Relaxed structures from a DFT study of these cases:
- W on In's site near the interface of amorphous Al2O3 on amorphous In3GaZn2O8
- W on In's site with added H near the interface of amorphous Al2O3 on amorphous In3GaZn2O8

They can include metastable forms and reference structures, such as a clean host or a free molecule. Learned potentials proposed many of the starting structures, and made any amorphous part.

A periodic cell (Al52Ga10HIn29O158WZn20, charge +2), relaxed in r2SCAN:
271
Lattice="11 0 0 0 11 0 0 0 26.1985" pbc="T T T"
O 0.381 10.136 0.214
In 8.316 3.51 0.328
O 7.539 9.447 0.293
In 2.545 3.779 0.602
O 5.591 7.127 0.642
Zn 6.858 0.205 0.771
Zn 3.565 0.395 0.772
O 9.278 5.195 1.003
Ga 5.752 5.242 1.067
In 3.522 7.473 1.123
In 9.429 9.163 1.089
O 5.993 3.187 1.184
O 1.373 7.792 1.205
O 3.871 5.221 1.449
In 0.125 6.096 1.413
Zn 0.012 2.552 1.589
O 9.148 2.306 1.792
O 3.307 9.728 1.756
O 3.332 2.083 1.942
Zn 1.366 9.76 1.951
O 1.044 4.066 2.282
O 5.865 0.135 2.465
O 0.86 0.896 2.53
O 9.453 7.542 2.454
O 8.932 10.577 2.572
Zn 8.482 5.747 2.679
In 5.364 2.148 2.833
O 6.551 5.631 2.79
O 3.986 7.306 3.206
Zn 4.115 5.183 3.423
Ga 10.395 0.195 3.492
Ga 2.336 1.599 3.451
Zn 8.824 2.756 3.607
In 4.304 9.522 3.589
O 0.602 6.6 3.682
O 0.291 9.526 3.66
O 9.425 4.538 4.045
In 7.351 10.656 4.023
O 7.153 1.878 4.117
Ga 10.211 7.807 4.147
O 6.177 8.968 4.215
O 3.442 0.37 4.338
O 4.723 3.534 4.258
In 0.637 4.52 4.314
Zn 2.37 7.166 4.324
In 6.42 6.912 4.565
O 10.077 1.528 4.694
O 1.73 2.635 4.863
O 2.685 5.326 4.855
O 8.549 7.185 5.067
O 3.049 8.745 5.311
Zn 1.259 9.523 5.356
O 8.779 10.173 5.576
In 6.241 2.901 5.727
O 6.827 5.002 5.699
O 10.876 8.208 5.941
In 8.937 5.071 6.068
In 3.118 3.867 6.18
Zn 3.555 0.461 6.272
O 0.089 4.881 6.337
O 6.616 0.66 6.417
Zn 0.937 1.692 6.404
O 5.345 7.065 6.399
In 9.005 1.074 6.468
O 4.392 2.234 6.582
H 6.012 9.595 6.664
O 8.132 3.011 6.81
O 1.578 10.741 6.829
In 8.886 8.463 6.869
Zn 0.398 6.625 7.066
In 3.951 8.285 7.207
Zn 5.876 5.5 7.349
O 10.563 1.593 7.702
O 2.015 2.827 7.679
O 9.345 6.512 7.675
O 4.368 10.472 7.795
O 1.83 7.826 7.865
W 6.379 10.668 7.933
O 4.195 4.664 8.04
Ga 1.001 9.56 8.169
O 7.291 8.987 8.272
O 8.169 0.405 8.373
In 3.922 2.532 8.686
O 10.226 9.24 8.731
O 5.892 1.6 8.8
In 7.696 2.818 8.886
O 6.822 4.831 8.954
In 0.353 2.994 9.083
Zn 8.655 5.616 9.259
O 4.388 8.138 9.317
O 9.45 3.855 9.625
Zn 2.283 7.513 9.806
O 1.764 9.712 9.852
O 3.17 1.13 10.043
In 3.877 10.163 9.998
O 6.027 10.364 9.998
In 9.309 0.067 10.06
In 4.853 5.17 10.076
O 1.868 3.697 10.342
Ga 10.186 8.076 10.292
In 6.603 8.301 10.263
O 8.517 7.226 10.405
O 10.78 1.414 10.483
O 0.533 6.898 10.545
Zn 1.405 0.459 10.733
O 4.671 3.196 10.657
O 7.938 1.666 10.77
Zn 5.954 1.568 10.884
O 3.216 6.3 11.012
O 6.021 6.455 11.227
Ga 3.019 2.696 11.549
O 9.85 9.532 11.461
In 9.273 2.858 11.83
In 1.449 5.269 11.794
Zn 7.954 6.276 12.116
O 3.703 9.54 12.052
In 4.47 7.452 12.307
O 2.088 1.268 12.363
O 10.856 3.983 12.363
O 7.95 4.435 12.519
O 6.255 8.703 12.466
O 5.273 1.258 12.664
O 2.945 4.065 12.792
Zn 5.399 10.387 12.91
O 9.996 1.38 13.309
Ga 9.895 8.979 13.255
O 8.649 7.585 13.403
Ga 0.815 1.424 13.639
O 0.588 8.359 13.674
In 2.401 9.461 13.67
O 0.916 5.653 13.95
O 3.398 7.534 13.996
Al 10.948 4.218 14.093
Ga 5.852 2.096 14.182
O 5.67 3.93 14.199
Al 7.537 4.201 14.233
O 7.669 2.396 14.443
Zn 3.813 4.479 14.366
In 7.119 8.475 14.534
O 1.255 10.929 14.608
O 0.912 2.892 14.728
O 6.273 10.377 14.67
O 9.367 9.905 14.784
O 9.413 4.513 14.906
Al 0.724 7.066 14.9
In 9.108 1.072 15.221
O 7.266 5.712 15.29
O 3.031 9.376 15.714
O 10.172 7.235 15.792
O 5.206 1.561 15.886
O 4.029 5.763 15.894
Al 8.956 5.932 15.908
Al 3.618 7.628 15.858
O 5.605 7.676 15.899
O 1.889 6.872 16.181
Al 6.096 0.049 16.276
O 2.982 3.523 16.269
Al 9.741 8.939 16.276
Al 1.791 10.511 16.3
Al 5.762 5.838 16.355
Al 1.194 2.643 16.494
O 8.054 8.464 16.59
O 10.356 2.062 16.682
Al 2.347 5.189 16.69
O 7.777 0.389 16.775
O 2.019 1.142 16.885
Al 4.514 2.859 16.939
O 0.244 9.699 16.946
O 0.614 4.305 17.058
O 5.729 4.163 17.184
O 5.463 9.838 17.387
Al 9.753 3.55 17.454
O 8.858 5.121 17.471
Al 6.519 8.274 17.469
O 3.827 7.752 17.846
O 8.015 2.856 17.86
O 6.602 6.404 17.937
Al 7.245 4.438 18.103
O 2.556 10.247 18.209
Al 7.886 1.195 18.352
O 4.184 2.016 18.434
O 2.523 5.308 18.441
Al 4.063 9.403 18.355
Al 2.51 1.129 18.714
Al 0.794 9.608 18.689
O 1.397 2.572 18.828
Al 2.692 6.964 18.948
Al 1.095 4.374 19.098
O 6.443 0.584 19.189
O 10.155 3.488 19.241
O 1.302 7.99 19.169
O 6.805 8.553 19.231
O 10.131 9.088 19.316
O 9.303 0.87 19.376
O 0.01 5.738 19.501
O 0.765 0.203 19.579
Al 10.861 1.847 19.567
Al 7.191 6.821 19.671
Al 5.04 1.539 19.948
O 7.477 4.747 19.862
Al 10.643 7.436 19.941
Al 9.404 5.043 20.031
O 8.896 6.813 20.055
O 4.51 9.371 20.148
Al 6.362 9.99 20.306
Al 9.456 10.352 20.297
O 3.336 0.877 20.396
O 3.421 6.795 20.539
O 5.872 2.851 20.935
O 1.84 4.313 20.892
O 5.912 6.409 20.857
O 7.948 10.208 21.105
O 0.415 1.909 21.303
Al 6.093 4.662 21.298
Al 4.805 7.779 21.291
O 5.535 0.371 21.421
Al 0.925 0.195 21.48
Al 3.766 10.485 21.505
Al 2.938 5.505 21.628
O 2.052 9.835 21.576
O 9.755 4.68 21.741
O 0.136 7.428 21.655
O 10.386 10.414 21.776
O 6.152 8.778 21.974
Al 1.383 3.097 22.088
O 4.353 4.586 22.203
Al 6.416 1.718 22.257
Al 1.693 8.158 22.41
Al 0.148 5.765 22.567
O 3.624 8.287 22.593
O 8.112 2.155 22.693
Al 7.559 9.504 22.673
O 7.144 4.791 22.814
O 1.923 6.326 22.803
Al 8.701 3.883 22.913
O 2.775 2.398 22.984
O 0.692 4.07 23.319
O 3.938 10.899 23.34
O 0.979 0.427 23.481
Al 4.125 3.411 23.516
O 8.992 8.863 23.507
Al 10.461 9.996 23.472
O 5.567 2.377 23.69
O 7.028 10.982 23.655
Al 2.619 0.88 23.903
O 0.75 8.804 23.893
O 10.144 5.947 24.016
O 5.02 6.417 24.102
Al 8.343 1.229 24.237
Al 6.56 5.716 24.236
Al 4.129 7.87 24.216
Al 5.367 10.749 24.375
Al 9.308 7.372 24.492
O 9.784 0.29 24.606
O 9.269 3.511 24.566
O 5.376 9.051 24.84
Al 10.961 4.13 24.904
O 7.591 7.055 24.856
O 4.006 3.408 25.301
Al 0.469 0.732 25.373
O 2.824 8.05 25.377
O 2.299 0.798 25.596
Al 5.677 2.605 25.605
O 6.571 4.556 25.582
O 7.436 1.759 25.669
Al 1.037 8.45 25.653
O 5.16 0.751 25.842
O 0.328 2.479 25.839
Al 6.558 8.16 25.828
O 10.271 7.828 25.896
O 1.057 5.053 25.979

A periodic cell (Al52Ga10HIn29O158WZn20, charge +4), relaxed in r2SCAN:
271
Lattice="11 0 0 0 11 0 0 0 26.1985" pbc="T T T"
O 0.397 10.139 0.226
In 8.355 3.486 0.307
O 7.539 9.408 0.327
In 2.53 3.748 0.548
O 5.634 7.099 0.69
Zn 6.836 0.154 0.764
Zn 3.543 0.398 0.75
O 9.342 5.162 0.996
Ga 5.752 5.198 1.059
In 3.575 7.483 1.125
In 9.457 9.179 1.055
O 5.971 3.144 1.201
O 1.426 7.799 1.237
In 0.163 6.115 1.395
O 3.861 5.216 1.453
Zn 0.011 2.596 1.593
O 9.151 2.301 1.815
O 3.314 9.741 1.753
O 3.34 2.073 1.959
Zn 1.367 9.758 1.95
O 1.085 4.074 2.31
O 9.466 7.558 2.44
O 0.871 0.919 2.527
O 5.874 0.032 2.55
Zn 8.517 5.769 2.622
O 8.939 10.572 2.573
In 5.344 2.099 2.834
O 6.599 5.547 2.768
O 4.131 7.368 3.248
Zn 3.951 5.033 3.361
Ga 10.41 0.226 3.463
Ga 2.323 1.626 3.462
Zn 8.804 2.792 3.604
In 4.259 9.586 3.592
O 0.623 6.625 3.696
O 0.293 9.55 3.666
O 9.41 4.565 4.04
In 7.413 10.752 4.026
O 7.122 1.905 4.146
Ga 10.209 7.827 4.126
O 4.669 3.486 4.285
In 0.614 4.541 4.32
Zn 2.415 7.18 4.274
O 3.45 0.41 4.365
In 6.313 6.752 4.475
O 6.148 9.04 4.516
O 10.05 1.546 4.674
O 1.72 2.65 4.887
O 2.695 5.344 4.855
O 8.46 7.209 5.024
O 3.034 8.75 5.314
Zn 1.236 9.523 5.37
H 6.064 9.021 5.485
O 8.771 10.215 5.583
In 6.194 2.92 5.734
O 6.793 4.983 5.723
O 10.819 8.227 5.933
In 8.906 5.155 6.023
In 3.129 3.857 6.163
O 6.445 0.316 6.332
Zn 3.579 0.424 6.303
O 0.035 4.914 6.332
Zn 0.969 1.702 6.446
O 5.403 7.153 6.375
In 9.071 1.088 6.481
O 4.397 2.214 6.66
O 8.035 2.912 6.83
In 8.824 8.489 6.839
O 1.582 10.745 6.847
Zn 0.349 6.651 7.063
In 3.873 8.194 7.23
Zn 5.881 5.567 7.372
O 10.581 1.614 7.738
O 1.985 2.908 7.679
O 9.278 6.562 7.65
O 4.47 10.31 7.691
O 1.782 7.829 7.875
O 4.194 4.709 8.027
O 7.056 9.071 8.046
W 6.371 10.842 8.053
Ga 0.961 9.58 8.183
O 8.181 0.405 8.377
In 3.834 2.592 8.728
O 10.173 9.281 8.729
O 5.936 1.579 8.8
In 7.737 2.919 8.919
O 6.814 4.868 8.959
In 0.358 3.049 9.122
Zn 8.658 5.676 9.268
O 4.415 8.087 9.312
O 9.48 3.934 9.608
Zn 2.166 7.533 9.848
O 3.188 1.032 9.908
O 1.729 9.678 9.868
In 3.862 10.087 9.994
O 6.013 10.359 10.045
In 9.358 0.111 10.079
In 4.792 5.197 10.086
In 6.526 8.288 10.25
O 1.939 3.707 10.343
Ga 10.13 8.116 10.307
O 8.44 7.301 10.364
O 10.818 1.451 10.493
O 0.427 6.876 10.527
O 4.67 3.18 10.645
Zn 1.456 0.498 10.71
O 7.945 1.722 10.736
Zn 5.981 1.627 10.97
O 3.159 6.346 11.002
O 5.983 6.43 11.242
O 9.838 9.568 11.468
Ga 3.045 2.771 11.634
In 1.431 5.3 11.822
In 9.251 2.857 11.925
O 3.689 9.525 12.047
Zn 7.918 6.312 12.126
O 2.132 1.314 12.337
O 10.888 3.951 12.361
In 4.457 7.427 12.35
O 7.943 4.461 12.502
O 6.229 8.685 12.463
O 5.25 1.261 12.687
O 3.004 4.172 12.8
Zn 5.381 10.377 12.921
O 10.022 1.357 13.298
Ga 9.897 9 13.27
O 8.642 7.615 13.378
Ga 0.843 1.43 13.629
O 0.586 8.361 13.662
In 2.403 9.445 13.684
O 0.893 5.672 13.93
O 3.373 7.516 14.015
Al 10.958 4.221 14.1
Ga 5.87 2.087 14.206
O 5.683 3.92 14.197
Al 7.536 4.216 14.227
O 7.703 2.392 14.367
Zn 3.834 4.48 14.428
In 7.12 8.48 14.549
O 1.285 10.942 14.593
O 0.941 2.9 14.713
O 6.277 10.388 14.665
O 9.377 9.918 14.795
O 9.408 4.518 14.878
Al 0.723 7.076 14.903
In 9.118 1.074 15.229
O 7.27 5.726 15.281
O 3.041 9.377 15.714
O 10.166 7.242 15.781
O 5.228 1.567 15.899
O 4.04 5.776 15.926
Al 8.962 5.929 15.905
Al 3.62 7.63 15.885
O 5.611 7.686 15.905
O 1.886 6.867 16.182
Al 6.104 0.045 16.284
O 3.003 3.531 16.26
Al 9.746 8.945 16.29
Al 1.808 10.517 16.304
Al 5.776 5.851 16.373
Al 1.206 2.646 16.488
O 8.057 8.48 16.592
O 10.369 2.072 16.662
Al 2.347 5.192 16.706
O 7.784 0.396 16.774
O 2.036 1.15 16.879
O 0.258 9.703 16.939
Al 4.531 2.866 16.952
O 0.626 4.306 17.044
O 5.75 4.167 17.182
O 5.471 9.839 17.396
Al 9.768 3.547 17.466
O 8.87 5.114 17.461
Al 6.53 8.28 17.483
O 8.032 2.851 17.863
O 6.62 6.411 17.944
O 3.829 7.757 17.852
Al 7.263 4.434 18.109
O 2.567 10.252 18.205
Al 7.897 1.192 18.361
O 4.195 2.021 18.439
Al 4.072 9.406 18.368
O 2.529 5.306 18.452
Al 2.523 1.132 18.714
Al 0.804 9.605 18.685
O 1.404 2.57 18.828
Al 2.701 6.963 18.958
Al 1.109 4.369 19.119
O 6.455 0.582 19.202
O 10.169 3.486 19.249
O 1.313 7.992 19.179
O 6.819 8.555 19.244
O 10.139 9.084 19.311
O 9.316 0.865 19.38
O 0.024 5.734 19.518
O 0.778 0.197 19.581
Al 10.872 1.843 19.576
Al 7.208 6.823 19.68
O 7.494 4.742 19.868
Al 10.655 7.435 19.949
Al 5.05 1.539 19.951
Al 9.417 5.041 20.047
O 8.91 6.81 20.069
O 4.524 9.37 20.159
Al 6.378 9.99 20.319
Al 9.467 10.345 20.3
O 3.35 0.874 20.397
O 3.439 6.79 20.542
O 5.881 2.85 20.942
O 1.859 4.306 20.899
O 5.93 6.405 20.866
O 7.964 10.202 21.12
O 0.431 1.899 21.31
Al 6.109 4.66 21.299
Al 4.821 7.776 21.288
O 5.546 0.367 21.438
Al 0.939 0.183 21.467
Al 3.784 10.488 21.509
Al 2.96 5.498 21.632
O 2.075 9.835 21.596
O 0.152 7.425 21.665
O 9.765 4.675 21.76
O 10.404 10.401 21.78
O 6.166 8.767 21.989
Al 1.402 3.087 22.092
O 4.374 4.586 22.222
Al 6.421 1.721 22.256
Al 1.715 8.149 22.414
Al 0.179 5.756 22.557
O 3.645 8.262 22.604
O 8.119 2.122 22.715
Al 7.584 9.476 22.679
O 7.156 4.763 22.823
O 1.946 6.319 22.806
Al 8.71 3.847 22.909
O 2.795 2.382 22.985
O 0.72 4.064 23.322
O 3.946 10.878 23.358
O 0.975 0.422 23.502
Al 4.142 3.397 23.516
O 9.022 8.849 23.527
Al 10.492 9.994 23.477
O 5.58 2.353 23.707
O 7.042 10.931 23.689
Al 2.623 0.866 23.898
O 0.778 8.798 23.906
O 10.219 5.941 24.047
Al 8.328 1.17 24.244
Al 6.592 5.683 24.25
O 5.053 6.392 24.176
Al 4.148 7.841 24.22
Al 5.376 10.711 24.38
Al 9.352 7.357 24.499
O 9.79 0.275 24.632
O 9.282 3.542 24.567
Al 10.957 4.211 24.884
O 7.636 7.017 24.873
O 5.387 9.019 24.868
O 4.028 3.395 25.308
Al 0.467 0.759 25.37
O 2.853 8.039 25.393
O 2.299 0.834 25.596
Al 5.691 2.576 25.61
O 6.596 4.523 25.61
O 7.448 1.732 25.687
Al 1.074 8.445 25.654
Al 6.578 8.115 25.826
O 5.176 0.713 25.868
O 0.341 2.513 25.858
O 10.317 7.805 25.917
O 1.09 5.075 25.98

A periodic cell (Al52Ga10HIn29O158WZn20, charge +4), relaxed in r2SCAN:
271
Lattice="11 0 0 0 11 0 0 0 26.1985" pbc="T T T"
O 0.382 10.189 0.165
In 8.289 3.548 0.271
O 7.521 9.463 0.28
In 2.54 3.75 0.571
Zn 6.891 0.255 0.699
Zn 3.556 0.425 0.674
O 5.595 7.14 0.669
Ga 5.733 5.249 1.045
In 3.482 7.439 1.046
O 9.237 5.186 1.068
In 9.421 9.254 1.058
O 5.984 3.204 1.168
O 1.365 7.892 1.189
In 10.953 6.338 1.295
O 3.839 5.223 1.444
Zn 10.889 2.463 1.49
O 3.359 9.72 1.552
O 9.042 2.302 1.749
Zn 1.43 9.831 1.932
O 3.426 1.999 1.952
O 5.972 0.148 2.441
O 9.408 7.585 2.423
O 0.868 0.785 2.477
O 1.238 3.54 2.466
O 8.959 10.591 2.596
Zn 8.428 5.734 2.718
In 5.399 2.155 2.82
O 6.482 5.618 2.832
Ga 2.094 1.968 3.234
O 3.956 7.405 3.162
In 4.623 9.548 3.164
Zn 4.165 5.231 3.406
Ga 10.441 0.141 3.516
Zn 8.825 2.735 3.573
O 0.567 6.512 3.553
O 0.308 9.461 3.679
O 9.423 4.514 4.052
Ga 10.214 7.766 4.11
In 7.432 10.668 4.084
O 7.147 1.862 4.176
Zn 2.321 7.162 4.192
O 6.304 8.944 4.16
O 4.741 3.557 4.255
In 0.634 4.491 4.321
O 3.57 10.818 4.473
O 10.1 1.555 4.607
In 6.44 6.929 4.6
O 2.682 5.321 4.803
O 1.844 2.526 4.958
O 8.564 7.175 5.052
H 3.211 9.463 5.083
O 2.845 8.59 5.489
Zn 1.069 9.547 5.456
O 8.902 10.218 5.616
In 6.307 3.051 5.676
O 6.884 5.072 5.755
O 10.857 8.084 5.925
Zn 4.269 0.442 6.075
In 3.187 3.856 6.136
In 8.989 5.11 6.07
O 6.448 0.198 6.333
O 0.107 4.875 6.333
O 5.354 7.105 6.424
In 9.191 1.124 6.456
Zn 1.215 1.547 6.561
O 4.57 2.274 6.612
O 8.115 2.938 6.814
In 8.911 8.461 6.867
O 1.43 10.63 6.95
Zn 0.424 6.587 7.125
In 3.912 8.191 7.33
Zn 5.916 5.563 7.412
O 10.663 1.747 7.674
O 2.124 2.88 7.7
O 9.344 6.517 7.694
O 4.533 10.299 7.755
O 4.242 4.685 8.045
O 1.804 7.755 7.986
O 7.163 9.028 8.103
W 6.472 10.777 8.09
Ga 0.962 9.488 8.285
O 8.259 0.414 8.352
In 3.962 2.535 8.695
O 6.002 1.545 8.806
O 10.168 9.216 8.795
In 7.785 2.889 8.905
O 6.853 4.835 8.981
In 0.42 3.051 9.114
Zn 8.684 5.64 9.3
O 4.475 8.08 9.393
O 9.511 3.899 9.654
Zn 2.162 7.518 9.947
O 1.773 9.646 9.941
O 3.231 1.05 9.954
In 3.91 10.101 10.011
O 6.085 10.331 10.049
In 9.362 0.086 10.129
In 4.798 5.187 10.102
In 6.554 8.251 10.295
O 1.933 3.72 10.373
O 8.446 7.247 10.411
Ga 10.121 8.072 10.37
O 10.85 1.418 10.455
O 4.7 3.172 10.642
O 0.429 6.855 10.622
Zn 1.48 0.475 10.723
O 7.975 1.699 10.745
Zn 6.024 1.667 10.998
O 3.178 6.325 11.049
O 5.991 6.396 11.289
O 9.822 9.543 11.504
Ga 3.062 2.738 11.605
In 9.282 2.872 11.899
In 1.451 5.274 11.872
O 3.72 9.533 12.067
Zn 7.922 6.281 12.167
O 2.135 1.302 12.348
O 10.89 3.962 12.409
In 4.472 7.424 12.373
O 7.954 4.433 12.53
O 6.247 8.681 12.481
O 5.269 1.265 12.692
O 3.017 4.119 12.806
Zn 5.39 10.38 12.933
O 10.018 1.358 13.289
Ga 9.9 8.986 13.301
O 8.65 7.594 13.412
Ga 0.84 1.436 13.629
O 0.592 8.352 13.674
In 2.402 9.455 13.679
O 0.926 5.651 13.995
O 3.361 7.527 14.02
Al 10.955 4.22 14.148
Ga 5.872 2.089 14.218
O 5.686 3.921 14.215
Al 7.542 4.205 14.255
O 7.699 2.389 14.412
Zn 3.831 4.464 14.431
In 7.124 8.487 14.555
O 1.267 10.937 14.588
O 0.925 2.884 14.739
O 6.284 10.397 14.671
O 9.367 9.918 14.809
O 9.404 4.521 14.924
Al 0.729 7.081 14.926
In 9.13 1.077 15.232
O 7.262 5.729 15.29
O 3.044 9.396 15.713
O 10.17 7.254 15.799
O 5.218 1.573 15.907
O 4.028 5.785 15.915
Al 8.949 5.958 15.919
Al 3.616 7.645 15.882
O 5.603 7.694 15.899
O 1.887 6.899 16.211
Al 6.105 0.059 16.286
O 2.991 3.543 16.266
Al 9.74 8.953 16.306
Al 1.799 10.527 16.294
Al 5.761 5.859 16.368
Al 1.194 2.656 16.516
O 8.052 8.47 16.599
O 10.356 2.083 16.689
Al 2.34 5.208 16.697
O 7.785 0.403 16.778
O 2.026 1.156 16.875
O 0.252 9.72 16.937
Al 4.518 2.878 16.951
O 0.609 4.333 17.033
O 5.731 4.182 17.192
O 5.465 9.852 17.388
Al 9.747 3.579 17.451
O 8.855 5.15 17.48
Al 6.514 8.29 17.476
O 3.829 7.774 17.847
O 8.015 2.881 17.85
O 6.601 6.426 17.944
Al 7.246 4.461 18.111
O 2.554 10.265 18.205
Al 7.881 1.223 18.348
O 4.168 2.036 18.435
O 2.513 5.324 18.447
Al 4.06 9.426 18.35
Al 2.499 1.146 18.708
Al 0.795 9.632 18.679
O 1.387 2.6 18.798
Al 2.679 6.987 18.934
Al 1.081 4.401 19.099
O 6.434 0.613 19.184
O 10.154 3.521 19.241
O 1.296 8.017 19.172
O 6.806 8.58 19.233
O 10.122 9.113 19.293
O 9.296 0.899 19.371
O 0.001 5.769 19.497
O 0.765 0.236 19.558
Al 10.851 1.875 19.552
Al 7.194 6.853 19.672
Al 5.022 1.562 19.939
O 7.483 4.767 19.87
Al 10.637 7.465 19.937
Al 9.403 5.074 20.04
O 8.892 6.843 20.073
O 4.51 9.401 20.139
Al 6.357 10.024 20.292
Al 9.443 10.375 20.274
O 3.321 0.897 20.396
O 3.415 6.826 20.522
O 5.906 6.436 20.843
O 5.853 2.885 20.913
O 1.815 4.349 20.893
O 7.942 10.23 21.096
O 0.409 1.941 21.291
Al 6.085 4.693 21.272
Al 4.8 7.808 21.259
Al 0.924 0.225 21.445
O 5.528 0.401 21.421
Al 3.757 10.501 21.494
Al 2.935 5.535 21.605
O 2.042 9.86 21.565
O 0.132 7.453 21.655
O 10.385 10.442 21.746
O 9.763 4.717 21.763
O 6.141 8.792 21.973
Al 1.366 3.131 22.086
Al 6.393 1.767 22.227
O 4.351 4.627 22.188
Al 1.693 8.187 22.386
Al 0.171 5.796 22.564
O 3.624 8.319 22.569
Al 7.556 9.504 22.648
O 8.095 2.166 22.687
O 7.133 4.809 22.794
O 1.938 6.361 22.793
Al 8.681 3.891 22.889
O 2.776 2.432 22.951
O 0.724 4.108 23.35
O 3.922 10.915 23.335
Al 10.453 10.017 23.431
O 0.971 0.46 23.465
Al 4.114 3.451 23.488
O 8.994 8.874 23.486
O 5.557 2.418 23.671
O 7.019 10.958 23.658
Al 2.615 0.925 23.867
O 0.739 8.84 23.873
O 10.241 6.002 24.071
O 5.014 6.428 24.133
Al 8.303 1.192 24.195
Al 6.557 5.731 24.212
Al 4.116 7.878 24.181
Al 5.356 10.74 24.35
Al 9.315 7.399 24.469
O 9.764 0.301 24.57
O 9.246 3.63 24.552
O 7.602 7.059 24.848
O 5.347 9.052 24.849
Al 10.933 4.222 24.9
Al 0.45 0.773 25.301
O 3.993 3.437 25.284
O 2.79 8.021 25.326
O 2.279 0.918 25.564
O 7.434 1.785 25.624
Al 5.667 2.624 25.567
O 6.547 4.574 25.567
Al 1.044 8.535 25.62
O 5.173 0.773 25.806
O 0.269 2.508 25.797
Al 6.547 8.161 25.811
O 10.26 7.866 25.904
O 0.972 5.023 26.161
